Relaxed point defects in AgZnInS3 (Cm)

Each is one defect in a periodic cell, named by the atoms that it adds and removes. Nearby atoms may have rearranged, and its site needn't be the most stable one. Unless it was free, the lattice is the bulk crystal's, which may come from another functional.

S in place of one Zn atom (Ag8In8S25Zn7, charge +1, atomic moments summing to 0.7 μB), loosely relaxed in r2SCAN:
48
Lattice="-2.4946 -7.9194 5.1853 -2.4946 7.9194 5.1853 -10.8257 0 -5.2002" pbc="T T T"
S -9.561 0.088 -3.038
In -10.314 -1.865 -1.739
S -5.945 -0.266 -1.668
In -10.351 2.007 -1.721
Ag -6.752 1.958 -0.07
Ag -6.768 -2.099 0.036
Ag -13.316 -0.004 -0.002
Ag -0.055 0.071 0.033
Ag -13.305 -3.969 0.058
S -9.167 -5.628 0.385
S -9.202 -1.852 0.498
S -2.54 -0.017 0.543
S -9.195 1.977 0.495
S -8.901 5.714 0.536
Zn -9.673 -3.821 1.667
Zn -2.987 -2.016 1.739
Zn -9.672 0.054 1.745
Zn -3.007 1.984 1.725
Zn -9.69 3.827 1.819
S -5.339 -1.992 2.14
S -5.362 1.929 2.081
S -11.993 4.079 2.087
S -11.982 -3.877 2.238
S -11.996 0.085 2.195
In -12.808 2.127 3.447
In -6.061 3.919 3.447
In -6.062 -3.985 3.483
In -12.765 -1.883 3.501
In -6.112 -0.018 3.49
S -8.49 -4.088 3.643
S -1.899 -1.998 3.746
S -8.537 0.016 3.744
S -1.941 2.011 3.745
S -8.481 3.945 3.741
Ag -8.931 -2.092 5.071
Ag -9.24 1.987 5.177
Ag -2.559 4.014 5.159
S -4.978 -3.982 5.706
S -4.983 -0.002 5.688
S -5.019 3.956 5.684
S -11.577 -0.29 6.775
Zn -5.356 -1.988 6.893
Zn -5.449 1.975 6.876
S -7.716 -2.034 7.311
S -7.805 1.964 7.299
In -8.379 -0.042 8.622
S -4.343 -1.914 8.949
S -4.392 2.014 8.892

S in place of one In atom (Ag8In7S25Zn8, charge +1), loosely relaxed in r2SCAN:
48
Lattice="-2.4946 -7.9194 5.1853 -2.4946 7.9194 5.1853 -10.8257 0 -5.2002" pbc="T T T"
S -9.451 0.001 -3.092
In -10.244 -1.995 -1.763
In -10.239 1.998 -1.762
S -3.782 0.003 -1.432
S -5.786 0.003 -1.225
Ag -0.219 0.002 -0.082
Ag -13.277 3.914 -0.051
Ag -13.275 -3.917 -0.046
Ag -6.673 -2.089 0.021
Ag -6.672 2.092 0.022
S -2.752 0.001 0.43
S -9.102 -5.935 0.513
S -9.145 -1.969 0.466
S -9.144 1.974 0.468
S -9.102 5.941 0.512
Zn -9.612 -3.947 1.689
Zn -3.023 -2.114 1.723
Zn -9.608 0.002 1.69
Zn -3.022 2.118 1.725
Zn -9.616 3.955 1.686
S -11.945 -3.923 2.141
S -11.95 0.002 2.133
S -11.949 3.927 2.14
S -5.321 -1.959 2.172
S -5.319 1.964 2.172
In -6.035 -4.013 3.441
In -6.037 4.017 3.441
In -12.749 -1.951 3.478
In -6.095 0.002 3.539
In -12.75 1.956 3.479
S -8.475 -3.993 3.677
S -1.84 -1.933 3.659
S -8.519 0.001 3.693
S -1.834 1.931 3.659
S -8.477 3.997 3.674
Ag -9.102 -2.015 5.16
Ag -2.512 0 5.184
Ag -9.102 2.015 5.158
S -4.933 -3.942 5.664
S -4.957 0.001 5.725
S -4.932 3.946 5.663
Zn -12.124 0.002 6.777
Zn -5.457 -1.984 6.911
Zn -5.459 1.987 6.908
S -7.75 -2.052 7.239
S -7.751 2.057 7.236
S -4.342 -1.977 8.929
S -4.344 1.979 8.927

Ag in place of one S atom (Ag9In8S23Zn8, charge +1), loosely relaxed in r2SCAN:
48
Lattice="-2.4946 -7.9194 5.1853 -2.4946 7.9194 5.1853 -10.8257 0 -5.2002" pbc="T T T"
S -9.105 0.001 -2.697
In -10.229 -2.015 -1.678
In -10.23 2.016 -1.681
In -4.132 -0.004 -1.611
Ag -6.832 -0.003 -1.485
Ag -6.689 -2.298 0.24
Ag -6.698 2.299 0.24
S -9.098 -5.871 0.364
S -9.097 5.876 0.366
S -2.601 0 0.461
S -9.136 -1.99 0.559
S -9.144 1.993 0.559
Zn -9.627 -3.991 1.722
Zn -2.909 -1.952 1.691
Zn -2.911 1.952 1.691
Zn -9.639 3.996 1.717
Zn -9.615 0.001 1.752
S -11.954 -3.998 2.091
S -11.967 0.001 2.108
S -11.964 3.999 2.089
S -5.253 -1.974 2.237
S -5.255 1.971 2.234
In -12.784 -2.007 3.351
In -12.791 2.007 3.351
In -6.024 -4.012 3.494
In -6.097 -0.001 3.541
In -6.028 4.009 3.489
S -8.471 -4.041 3.688
S -1.805 -1.936 3.702
S -8.517 0.002 3.748
S -1.806 1.939 3.701
S -8.476 4.043 3.681
Ag -2.575 -3.867 5.171
Ag -9.042 -2.046 5.181
Ag -2.56 0.003 5.175
Ag -9.043 2.052 5.18
Ag -2.587 3.868 5.169
S -5.019 -3.938 5.746
S -5.029 3.934 5.745
S -4.998 -0.001 5.754
Zn -12.177 0.003 6.292
Zn -5.549 -1.959 6.943
Zn -5.557 1.954 6.941
S -7.866 -1.897 7.408
S -7.873 1.894 7.407
S -4.351 -2.062 8.918
S -4.359 2.057 8.917
Ag -5.345 -0.007 9.846

Ag in place of one S atom (Ag9In8S23Zn8, charge +3), loosely relaxed in r2SCAN:
48
Lattice="-2.4946 -7.9194 5.1853 -2.4946 7.9194 5.1853 -10.8257 0 -5.2002" pbc="T T T"
S -9.461 0.002 -2.968
In -10.383 -2.083 -1.749
In -10.384 2.086 -1.749
Ag -7.89 0 -0.876
Ag -13.271 -3.978 -0.042
Ag -13.276 3.977 -0.041
Ag -6.828 -2.403 0.238
Ag -6.827 2.401 0.239
S -9.101 -5.932 0.459
S -9.23 -1.965 0.491
S -9.23 1.969 0.491
S -9.099 5.932 0.459
S -2.518 -0.005 0.645
Zn -9.63 -4.02 1.719
Zn -2.997 -2.054 1.734
Zn -2.993 2.045 1.731
Zn -9.628 4.022 1.721
Zn -9.688 0.001 1.79
S -11.945 -3.958 2.121
S -11.993 -0.001 2.114
S -11.944 3.961 2.12
S -5.318 -1.987 2.167
S -5.314 1.98 2.166
In -12.75 -1.979 3.415
In -12.748 1.98 3.412
In -6.012 -3.993 3.508
In -6.101 -0.002 3.5
In -6.008 3.99 3.502
S -8.45 -4.072 3.669
S -1.928 -1.962 3.741
S -8.521 0.003 3.727
S -1.93 1.962 3.741
S -8.445 4.075 3.669
Ag -9.117 -2.059 5.054
Ag -9.118 2.067 5.055
Ag -2.56 0.002 5.2
S -4.909 -3.999 5.692
S -5.002 0.001 5.704
S -4.912 3.995 5.689
Zn -12.386 0 6.38
Zn -5.383 -2.034 6.831
Zn -5.389 2.033 6.831
S -7.749 -2.005 7.249
S -7.755 2.004 7.251
In -7.582 -0.002 8.625
S -4.339 -1.974 8.887
S -4.337 1.977 8.883
Ag -5.074 0.005 10.285

Ag in place of one S atom (Ag9In8S23Zn8, charge -1), relaxed in r2SCAN:
48
Lattice="-2.4946 -7.9194 5.1853 -2.4946 7.9194 5.1853 -10.8257 0 -5.2002" pbc="T T T"
Ag -10.798 0.394 -4.816
Ag -8.463 0.288 -3.337
In -10.554 1.736 -2.307
In -9.713 -1.783 -1.977
S -12.257 -1.856 -1.623
S -5.888 -0.09 -1.333
Ag -13.24 -3.672 -0.12
Ag -13.239 -0.054 -0.092
Ag -6.891 1.951 -0.134
S -9.352 1.664 0.143
Ag -6.709 -1.969 0.301
S -8.986 5.567 0.412
S -9.184 -2.084 0.545
S -9.355 -6.038 0.589
S -2.497 0.134 0.56
Zn -9.735 3.535 1.373
Zn -9.692 -0.097 1.639
Zn -9.766 -4.01 1.703
Zn -2.806 -1.885 1.764
Zn -3.108 2.093 1.768
S -12.089 -3.863 2.148
S -5.465 2.05 2.089
S -11.974 3.798 2.058
S -12.028 -0.004 2.199
S -5.184 -1.933 2.293
Zn -9.45 6.246 2.593
In -6.208 4.034 3.442
In -5.996 -7.865 3.495
In -6.091 -3.923 3.544
In -12.819 -1.963 3.535
In -6.12 0.068 3.502
In -12.831 1.996 3.504
S -8.681 4.022 3.525
S -8.514 -4.015 3.69
S -8.556 0.14 3.671
S -2.028 2.102 3.757
Ag -9.017 -1.922 5.045
Ag -9.382 2.061 5.202
Ag -2.567 4.134 5.16
S -5.082 4.044 5.649
S -4.946 -3.869 5.749
S -4.953 0.06 5.696
Zn -5.48 2.045 6.862
Zn -5.416 -1.891 6.988
S -7.786 -1.929 7.323
S -7.842 2.049 7.299
S -4.437 2.115 8.886
S -4.403 -1.686 9.071

Ag in place of one S atom (Ag9In8S23Zn8, charge -3), loosely relaxed in r2SCAN:
48
Lattice="-2.4946 -7.9194 5.1853 -2.4946 7.9194 5.1853 -10.8257 0 -5.2002" pbc="T T T"
Ag -10.37 0.007 -3.672
Zn -7.88 0.042 -3.288
In -10.009 -1.936 -1.917
In -9.974 1.938 -1.906
S -6.514 0.004 -1.548
S -12.524 -2.129 -1.309
S -12.5 2.105 -1.314
In -3.947 -0.006 -1.188
Ag -13.237 -0.006 -0.144
Ag -6.555 -1.997 -0.016
Ag -6.544 2 -0.013
Ag -13.346 -3.997 0.16
Ag -13.336 3.961 0.16
S -9.083 -1.979 0.489
S -9.074 1.989 0.501
S -9.256 -5.995 0.592
S -9.269 6.013 0.603
S -1.949 -0.002 0.842
Zn -9.57 -3.904 1.688
Zn -9.556 0.002 1.658
Zn -9.568 3.922 1.691
Zn -2.761 -1.939 1.891
Zn -2.754 1.936 1.894
S -11.856 -3.767 2.178
S -5.181 -1.963 2.167
S -11.936 -0.001 2.153
S -5.173 1.96 2.176
S -11.854 3.772 2.185
In -6.018 -4.02 3.402
In -6.015 4.016 3.408
In -12.696 -1.935 3.525
In -6.066 -0.002 3.462
In -12.698 1.934 3.518
S -8.439 -3.877 3.71
S -8.486 -0.007 3.711
S -8.437 3.882 3.714
Ag -9.283 -1.939 5.264
Ag -9.265 1.931 5.259
S -5 -4.047 5.679
S -4.934 -0.003 5.676
S -4.991 4.037 5.683
Zn -5.511 -2.045 6.797
Zn -5.511 2.038 6.801
S -7.781 -1.924 7.332
S -7.781 1.915 7.334
S -4.311 -2.178 8.79
S -4.315 2.143 8.8
Ag -5.293 -0.023 9.257

Ag in place of one S atom (Ag9In8S23Zn8, charge +2, atomic moments summing to 0.6 μB), loosely relaxed in r2SCAN:
48
Lattice="-2.4946 -7.9194 5.1853 -2.4946 7.9194 5.1853 -10.8257 0 -5.2002" pbc="T T T"
S -9.597 0.001 -3.111
In -10.348 -2.015 -1.766
In -10.341 2.019 -1.766
Ag -7.614 -0.012 -1.06
Ag -13.267 -3.992 -0.013
Ag -13.272 3.989 -0.014
Ag -6.754 -2.341 0.177
Ag -6.75 2.324 0.172
S -9.135 -5.949 0.505
S -9.201 -1.951 0.465
S -9.202 1.96 0.469
S -9.133 5.953 0.506
S -2.603 -0.001 0.643
Zn -9.645 -3.988 1.681
Zn -9.667 0.004 1.733
Zn -9.649 3.994 1.68
Zn -2.988 -2.057 1.76
Zn -2.984 2.055 1.762
S -11.982 0.002 2.133
S -11.957 -3.944 2.153
S -5.314 -1.992 2.174
S -5.31 1.99 2.173
S -11.96 3.95 2.154
In -6.051 -3.99 3.5
In -12.748 -1.959 3.467
In -6.113 0 3.487
In -12.749 1.964 3.466
In -6.052 3.988 3.494
S -8.478 -4.009 3.657
S -8.53 -0.001 3.704
S -8.478 4.006 3.655
S -1.908 -1.98 3.757
S -1.901 1.983 3.757
Ag -9.175 -2.027 5.08
Ag -9.174 2.025 5.084
Ag -2.538 0.004 5.203
S -4.922 -4.004 5.679
S -5.002 0.001 5.693
S -4.926 4.002 5.676
Zn -5.388 -2.036 6.823
Zn -12.23 0.003 6.759
Zn -5.39 2.036 6.824
S -7.76 -2.007 7.248
S -7.762 2.006 7.251
In -7.637 -0.002 8.623
S -4.352 -1.975 8.873
S -4.354 1.976 8.873
Ag -5.16 -0.001 10.239

Ag in place of one S atom (Ag9In8S23Zn8, charge -2, atomic moments summing to 0.7 μB), loosely relaxed in r2SCAN:
48
Lattice="-2.4946 -7.9194 5.1853 -2.4946 7.9194 5.1853 -10.8257 0 -5.2002" pbc="T T T"
Ag -10.283 -0.002 -3.706
Zn -7.645 0.299 -3.331
In -10.348 -1.902 -1.861
In -9.691 1.843 -1.864
S -6.342 0.156 -1.492
In -3.813 -0.08 -1.37
S -12.284 1.957 -1.441
Ag -6.641 -1.925 -0.082
Ag -6.547 2.133 0.093
Ag -13.315 3.688 0.078
Ag -13.38 -4.102 0.272
S -9.155 -1.9 0.442
S -9.167 -5.862 0.527
S -9.07 2.046 0.578
S -2.05 -0.093 0.682
S -9.327 6.134 0.652
Zn -9.569 -3.807 1.68
Zn -9.581 0.031 1.687
Zn -9.63 4.018 1.725
Zn -2.848 -2.001 1.838
Zn -2.704 1.847 1.859
S -5.261 -1.988 2.113
S -11.846 -3.8 2.225
S -11.966 -0.005 2.166
S -5.132 1.907 2.213
S -11.924 3.882 2.184
In -6.057 -4.001 3.43
In -6.018 3.946 3.423
In -12.724 -1.944 3.546
In -6.075 -0.044 3.478
In -12.688 1.978 3.479
S -8.474 -3.824 3.717
S -8.494 -0.004 3.725
S -8.445 3.953 3.716
S -1.966 -2.181 3.923
Ag -2.439 0.029 5.068
Ag -9.163 1.98 5.216
Ag -9.332 -1.91 5.283
S -5.044 -4.079 5.698
S -4.958 -0.03 5.706
S -4.965 3.953 5.681
Zn -5.506 -2.073 6.821
Zn -5.532 1.993 6.844
S -7.802 -1.969 7.334
S -7.813 1.897 7.382
S -4.332 -2.293 8.823
S -4.316 2.146 8.843
Ag -5.093 -0.072 9.232

Ag in place of one S atom (Ag9In8S23Zn8, charge -4, atomic moments summing to 0.6 μB), loosely relaxed in r2SCAN:
48
Lattice="-2.4946 -7.9194 5.1853 -2.4946 7.9194 5.1853 -10.8257 0 -5.2002" pbc="T T T"
Ag -10.261 0.006 -3.794
Zn -7.777 0.033 -3.623
In -10.108 -1.719 -1.784
In -10.037 1.719 -1.782
S -6.637 0.012 -1.671
S -12.65 -2.145 -1.271
S -12.601 2.117 -1.28
In -4.057 -0.012 -1.149
Ag -13.25 -0.002 -0.114
Ag -6.627 -1.911 -0.031
Ag -6.617 1.927 -0.023
Ag -13.352 -4.053 0.225
Ag -13.333 4 0.219
S -9.149 -5.91 0.515
S -9.167 5.939 0.528
S -9.106 -1.973 0.612
S -9.097 1.99 0.634
S -1.902 -0.004 0.783
Zn -9.606 -3.932 1.727
Zn -9.611 3.957 1.738
Zn -9.564 0.002 1.767
Zn -2.747 -1.894 1.875
Zn -2.736 1.881 1.884
S -5.196 -1.956 2.141
S -11.881 -3.926 2.241
S -11.942 -0.001 2.172
S -5.187 1.947 2.152
S -11.886 3.94 2.251
In -6.005 -4.022 3.383
In -6.001 4.014 3.387
In -12.682 -1.997 3.481
In -6.053 -0.006 3.458
In -12.678 1.998 3.475
S -8.419 -3.951 3.725
S -8.418 3.961 3.733
S -8.456 -0.009 3.793
Ag -9.191 -2.023 5.249
Ag -9.167 2.007 5.243
S -5.029 -4.067 5.672
S -4.959 -0.005 5.68
S -5.014 4.051 5.671
Zn -5.527 -2.062 6.784
Zn -5.526 2.053 6.785
S -7.778 -1.906 7.356
S -7.774 1.893 7.362
S -4.306 -2.25 8.741
S -4.303 2.226 8.742
Ag -5.034 -0.014 9.171

Ag in place of one Zn atom (Ag9In8S24Zn7, charge -1), relaxed in r2SCAN:
48
Lattice="-2.4946 -7.9194 5.1853 -2.4946 7.9194 5.1853 -10.8257 0 -5.2002" pbc="T T T"
S -9.573 -0.003 -3.033
In -10.285 -1.956 -1.719
In -10.285 1.951 -1.72
In -3.598 0.003 -1.647
S -5.954 0.003 -1.316
Ag -6.683 -2.005 0.01
Ag -6.678 2.011 0.01
S -9.093 -5.806 0.408
S -9.09 5.792 0.403
S -9.166 -1.954 0.498
S -9.164 1.948 0.494
S -2.45 0.001 0.561
Zn -9.627 -3.949 1.65
Zn -2.953 -1.968 1.745
Zn -9.63 -0.002 1.705
Zn -2.952 1.97 1.744
Zn -9.625 3.939 1.652
S -11.973 -4.012 2.103
S -11.966 -0.003 2.15
S -11.971 4.004 2.107
S -5.296 -1.993 2.173
S -5.295 1.996 2.173
In -12.721 -2.03 3.443
In -12.72 2.023 3.447
In -6.099 -3.987 3.464
In -6.1 0.002 3.461
In -6.098 3.989 3.464
S -8.511 -3.971 3.668
S -8.51 0.004 3.711
S -8.509 3.975 3.67
S -1.88 -2.021 3.762
S -1.88 2.021 3.761
Ag -2.545 -4.029 5.18
Ag -9.119 -2.003 5.161
Ag -2.492 0 5.179
Ag -9.123 2.014 5.166
Ag -2.542 4.029 5.183
S -5.015 -3.979 5.697
S -4.986 0.001 5.676
S -5.014 3.982 5.696
Ag -12.059 -0.015 6.841
Zn -5.45 -1.979 6.877
Zn -5.448 1.98 6.876
S -7.778 -1.954 7.344
S -7.776 1.958 7.343
S -4.323 -1.971 8.861
S -4.323 1.97 8.86
Ag -4.979 0 10.328

Ag in place of one In atom (Ag9In7S24Zn8, charge -2), relaxed in r2SCAN:
48
Lattice="-2.4946 -7.9194 5.1853 -2.4946 7.9194 5.1853 -10.8257 0 -5.2002" pbc="T T T"
Zn -7.13 -0.009 -3.385
S -9.51 -0.002 -3.064
In -10.262 -1.965 -1.709
Ag -3.594 0.002 -1.707
In -10.261 1.964 -1.71
S -6.056 0.002 -1.452
Ag -6.663 -1.946 -0.025
Ag -6.654 1.955 -0.029
S -9.154 -5.962 0.488
S -9.165 -1.999 0.512
S -9.161 1.995 0.508
S -9.156 5.96 0.488
S -2.481 0.003 0.55
Zn -9.592 -3.997 1.706
Zn -2.932 -1.901 1.713
Zn -9.59 -0.001 1.697
Zn -2.932 1.904 1.714
Zn -9.588 3.988 1.706
S -11.942 0.001 2.13
S -11.947 -3.977 2.152
S -5.295 -1.982 2.164
S -5.293 1.99 2.164
S -11.943 3.978 2.152
In -6.039 -4.042 3.428
In -6.042 4.05 3.427
In -12.746 -1.981 3.458
In -6.077 0.004 3.459
In -12.743 1.984 3.46
S -8.476 -3.954 3.691
S -8.506 0.005 3.701
S -8.477 3.96 3.693
S -1.845 -2.018 3.761
S -1.844 2.023 3.761
Ag -2.507 -4.027 5.186
Ag -9.15 -1.994 5.185
Ag -2.519 0.004 5.163
Ag -9.147 2.005 5.196
Ag -2.503 4.031 5.187
S -4.973 -4.008 5.686
S -4.99 0.002 5.688
S -4.972 4.015 5.684
Zn -5.511 2.031 6.849
Zn -5.518 -2.029 6.852
S -7.773 -1.983 7.284
S -7.766 1.989 7.29
S -4.331 -1.959 8.846
S -4.328 1.964 8.845
Ag -5.064 0.008 10.323

Ag in place of one In atom (Ag9In7S24Zn8, charge -1, atomic moments summing to 0.8 μB), relaxed in r2SCAN:
48
Lattice="-2.4946 -7.9194 5.1853 -2.4946 7.9194 5.1853 -10.8257 0 -5.2002" pbc="T T T"
S -9.508 0.003 -3.057
In -10.274 -1.968 -1.714
In -10.272 1.975 -1.715
S -6.038 0.001 -1.465
Ag -6.662 1.935 -0.052
Ag -6.656 -1.936 -0.045
Ag -0.099 0 -0.033
S -9.135 -5.943 0.495
S -9.155 -1.981 0.511
S -2.521 -0.006 0.526
S -9.161 1.997 0.513
S -9.135 5.963 0.498
Zn -9.599 -3.979 1.707
Zn -2.935 -1.906 1.714
Zn -9.618 0.007 1.702
Zn -2.937 1.896 1.711
Zn -9.6 3.996 1.705
Zn -9.634 -7.908 1.751
S -11.957 0.004 2.139
S -11.944 -3.964 2.158
S -5.31 -1.988 2.167
S -5.311 1.982 2.162
S -11.946 3.973 2.158
In -6.019 -4.049 3.444
In -6.013 4.043 3.442
In -12.752 -1.975 3.469
In -6.081 -0.001 3.482
In -12.756 1.983 3.468
S -8.478 -4.006 3.71
S -8.517 0.005 3.704
S -8.472 4.018 3.702
S -1.853 -2.016 3.758
S -1.852 2.017 3.753
Ag -2.503 -4.019 5.196
Ag -9.117 -2.01 5.16
Ag -2.506 0.003 5.162
Ag -9.118 2.027 5.152
Ag -2.506 4.018 5.195
S -4.974 -4.01 5.697
S -4.979 -0.002 5.696
S -4.976 4.001 5.699
Zn -5.481 -2.022 6.866
Zn -5.491 2.014 6.868
S -7.757 -1.987 7.277
S -7.772 1.98 7.275
Ag -8.597 -0.009 8.596
S -4.334 -1.962 8.875
S -4.338 1.96 8.874

Zn in place of one S atom (Ag8In8S23Zn9, charge +2), relaxed in r2SCAN:
48
Lattice="-2.4946 -7.9194 5.1853 -2.4946 7.9194 5.1853 -10.8257 0 -5.2002" pbc="T T T"
S -9.536 0.011 -3.032
In -10.295 -1.987 -1.709
In -3.761 0.014 -1.726
In -10.305 2.012 -1.729
Ag -13.281 -3.937 -0.024
Ag -6.752 2.451 0.242
Ag -6.776 -2.478 0.28
S -9.118 -5.885 0.44
S -9.162 -1.97 0.502
S -2.539 0 0.455
S -9.149 1.941 0.473
S -9.14 5.956 0.526
Zn -9.732 3.857 1.621
Zn -9.622 -3.946 1.718
Zn -2.931 -1.939 1.693
Zn -9.589 -0.006 1.748
Zn -2.906 1.948 1.677
S -11.929 -3.966 2.147
S -11.928 0.022 2.13
S -5.262 1.913 2.149
S -11.986 3.987 2.117
S -5.275 -1.985 2.19
Zn -8.186 6.362 2.88
In -12.752 -1.966 3.355
In -12.784 2.002 3.397
In -6.01 -3.977 3.534
In -6.092 -0.024 3.527
In -5.822 3.931 3.473
S -8.38 4.109 3.543
S -8.455 -3.966 3.684
S -1.865 -1.957 3.716
S -1.875 1.969 3.716
S -8.516 0.066 3.758
Ag -9.091 -1.984 5.219
Ag -2.502 0.004 5.195
Ag -9.109 2.081 5.178
Ag -2.559 3.931 5.156
S -4.915 -3.979 5.727
S -4.956 -0.001 5.717
S -5 3.941 5.767
Zn -12.453 0.091 6.418
Zn -5.356 -1.991 6.896
Zn -5.473 1.929 6.936
S -7.669 -1.999 7.329
S -7.821 1.969 7.35
S -4.299 -2.007 8.938
S -4.346 1.987 8.927
Ag -5.071 -0.013 10.27

Zn in place of one S atom (Ag8In8S23Zn9, charge -2), loosely relaxed in r2SCAN:
48
Lattice="-2.4946 -7.9194 5.1853 -2.4946 7.9194 5.1853 -10.8257 0 -5.2002" pbc="T T T"
Ag -10.76 0.064 -5.036
Zn -7.268 -0.053 -3.334
In -10.237 -1.618 -2.888
In -10.301 1.632 -2.731
In -3.478 0.003 -1.661
S -12.471 -1.993 -1.531
S -12.576 2.042 -1.497
S -5.907 -0.02 -1.442
Zn -8.61 -0.028 -1.146
Ag -13.212 -0.003 -0.145
Ag -13.267 -3.844 -0.019
Ag -6.732 -1.989 0.013
Ag -6.756 1.965 -0.029
Ag -13.252 3.928 0.02
S -9.197 -1.857 0.456
S -9.208 1.858 0.459
S -9.269 -5.977 0.628
S -2.493 0.012 0.572
S -9.23 5.916 0.601
Zn -9.645 -3.824 1.673
Zn -9.615 3.798 1.705
Zn -2.957 -1.963 1.843
Zn -9.634 -0.003 1.807
Zn -2.986 1.979 1.827
S -11.925 -3.812 2.148
S -5.319 -1.973 2.186
S -12.002 -0.01 2.205
S -5.347 1.984 2.164
S -11.895 3.793 2.176
In -6.094 -3.964 3.513
In -12.773 -1.984 3.518
In -6.115 0.009 3.519
In -12.764 1.963 3.524
In -6.091 3.967 3.523
S -8.515 -3.952 3.708
S -8.509 3.933 3.746
S -8.524 -0.001 3.836
Ag -9.255 -2.019 5.231
Ag -9.289 1.994 5.254
S -4.961 -3.982 5.706
S -4.918 0.004 5.691
S -4.964 3.993 5.718
Zn -5.405 -1.988 6.881
Zn -5.403 1.991 6.885
S -7.762 -1.993 7.346
S -7.76 1.995 7.344
S -4.382 -1.932 8.921
S -4.375 1.982 8.927

Zn in place of one S atom (Ag8In8S23Zn9, charge -4), loosely relaxed in r2SCAN:
48
Lattice="-2.4946 -7.9194 5.1853 -2.4946 7.9194 5.1853 -10.8257 0 -5.2002" pbc="T T T"
Zn -9.084 0 -2.647
S -6.88 0.002 -1.84
In -10.434 -1.792 -1.613
In -10.412 1.805 -1.607
In -4.113 -0.009 -1.176
Ag -6.753 -1.772 -0.02
Ag -6.75 1.781 -0.025
Ag -13.344 -4.288 0.121
Ag -13.333 4.275 0.12
S -9.191 -2.051 0.706
S -1.959 -0.002 0.734
S -9.184 2.06 0.719
Zn -9.629 -4.044 1.779
Zn -2.82 -1.852 1.802
Zn -9.564 0.002 1.768
Zn -2.819 1.846 1.801
Zn -9.625 4.059 1.783
S -5.272 -1.949 2.111
S -11.931 0.004 2.108
S -5.271 1.941 2.115
S -11.945 -4.044 2.19
S -11.941 4.056 2.195
In -12.689 -2.041 3.342
In -12.686 2.05 3.342
In -5.987 -4.013 3.415
In -5.982 4.008 3.418
In -6.059 -0.004 3.469
S -8.406 -4.101 3.742
S -8.401 4.111 3.746
S -8.459 -0.001 3.797
S -2.052 -2.196 3.927
S -2.038 2.192 3.921
Ag -2.48 0.002 5.089
Ag -8.958 -2.095 5.206
Ag -8.952 2.096 5.198
Ag -15.044 0.002 5.42
S -11.475 -2.073 5.508
S -11.474 2.082 5.509
S -5.02 -4.036 5.712
S -4.994 -0.003 5.689
S -5.013 4.027 5.714
Zn -12.435 0.006 6.079
Zn -5.494 -2.024 6.87
Zn -5.494 2.017 6.872
S -7.751 -1.906 7.408
S -7.753 1.901 7.408
S -4.276 -1.921 8.802
S -4.273 1.919 8.801

Zn in place of one S atom (Ag8In8S23Zn9, charge +1, atomic moments summing to 0.6 μB), relaxed in r2SCAN:
48
Lattice="-2.4946 -7.9194 5.1853 -2.4946 7.9194 5.1853 -10.8257 0 -5.2002" pbc="T T T"
S -9.556 0.005 -3.095
In -10.268 -1.976 -1.753
In -3.736 -0.028 -1.66
In -10.292 1.975 -1.744
Ag -6.743 2.417 0.207
Ag -6.838 -2.518 0.404
S -9.134 5.92 0.394
S -9.113 -5.979 0.488
S -9.214 -1.989 0.508
S -2.434 0.01 0.499
S -9.148 1.945 0.474
Zn -9.666 3.949 1.565
Zn -9.646 -4.021 1.683
Zn -2.893 -1.932 1.68
Zn -9.616 0 1.74
Zn -2.893 1.938 1.704
S -11.952 -4.01 2.102
S -11.949 0.005 2.102
S -5.263 1.943 2.148
S -11.937 3.96 2.145
S -5.247 -1.985 2.207
Zn -8.51 6.636 3.288
In -12.745 -2.002 3.355
In -12.743 1.962 3.442
In -5.888 3.997 3.431
In -5.999 -4.018 3.507
In -6.098 -0.005 3.508
S -8.447 -3.992 3.642
S -8.409 4.189 3.564
S -1.845 -1.99 3.711
S -8.517 0.087 3.738
S -1.863 2.003 3.743
Ag -9.117 -1.994 5.142
Ag -2.495 -0.007 5.145
Ag -9.112 2.153 5.144
Ag -2.489 -3.97 5.154
Ag -2.521 3.977 5.206
S -4.938 -3.992 5.715
S -4.951 0.002 5.687
S -4.996 3.961 5.714
Zn -12.268 -0.012 6.765
Zn -5.405 -1.987 6.862
Zn -5.471 1.955 6.884
S -7.708 -1.971 7.267
S -7.809 1.937 7.328
S -4.313 -2.02 8.872
S -4.324 1.998 8.865
Ag -4.992 -0.006 10.219

Zn in place of one S atom (Ag8In8S23Zn9, charge -1, atomic moments summing to 0.7 μB), loosely relaxed in r2SCAN:
48
Lattice="-2.4946 -7.9194 5.1853 -2.4946 7.9194 5.1853 -10.8257 0 -5.2002" pbc="T T T"
Ag -10.668 0.041 -4.955
Zn -7.131 -0.041 -3.356
In -10.314 -1.576 -2.707
In -10.385 1.618 -2.654
S -12.534 -1.995 -1.536
S -5.872 -0.024 -1.421
Zn -8.527 -0.065 -1.117
Ag -13.206 0.003 -0.106
Ag -13.268 -3.879 -0.015
Ag -6.757 -2.023 -0.008
Ag -6.782 1.966 -0.026
Ag -13.272 3.944 0.017
S -9.235 -1.897 0.435
S -9.262 1.86 0.378
S -9.25 -5.969 0.603
S -2.462 0.013 0.571
S -9.225 5.925 0.577
Zn -9.618 -3.856 1.691
Zn -9.609 3.817 1.662
Zn -2.991 -1.967 1.795
Zn -9.634 -0.008 1.766
Zn -3.013 1.984 1.788
S -11.927 -3.901 2.158
S -5.337 -1.974 2.166
S -11.998 0.004 2.204
S -5.356 1.982 2.151
S -11.905 3.906 2.169
In -6.091 -3.955 3.521
In -12.767 -2 3.495
In -6.113 0.006 3.519
In -12.761 2.008 3.502
In -6.094 3.963 3.513
S -8.514 -3.956 3.728
S -1.783 2.041 3.691
S -8.517 3.923 3.708
S -8.531 0.006 3.791
Ag -9.238 -1.999 5.22
Ag -9.264 1.994 5.238
S -4.953 -3.962 5.719
S -4.916 0.005 5.696
S -4.965 3.98 5.713
Zn -5.418 -1.97 6.904
Zn -5.412 1.984 6.897
S -7.765 -1.992 7.344
S -7.762 2.004 7.344
In -8.428 0.007 8.707
S -4.369 1.953 8.949
S -4.372 -1.906 8.958
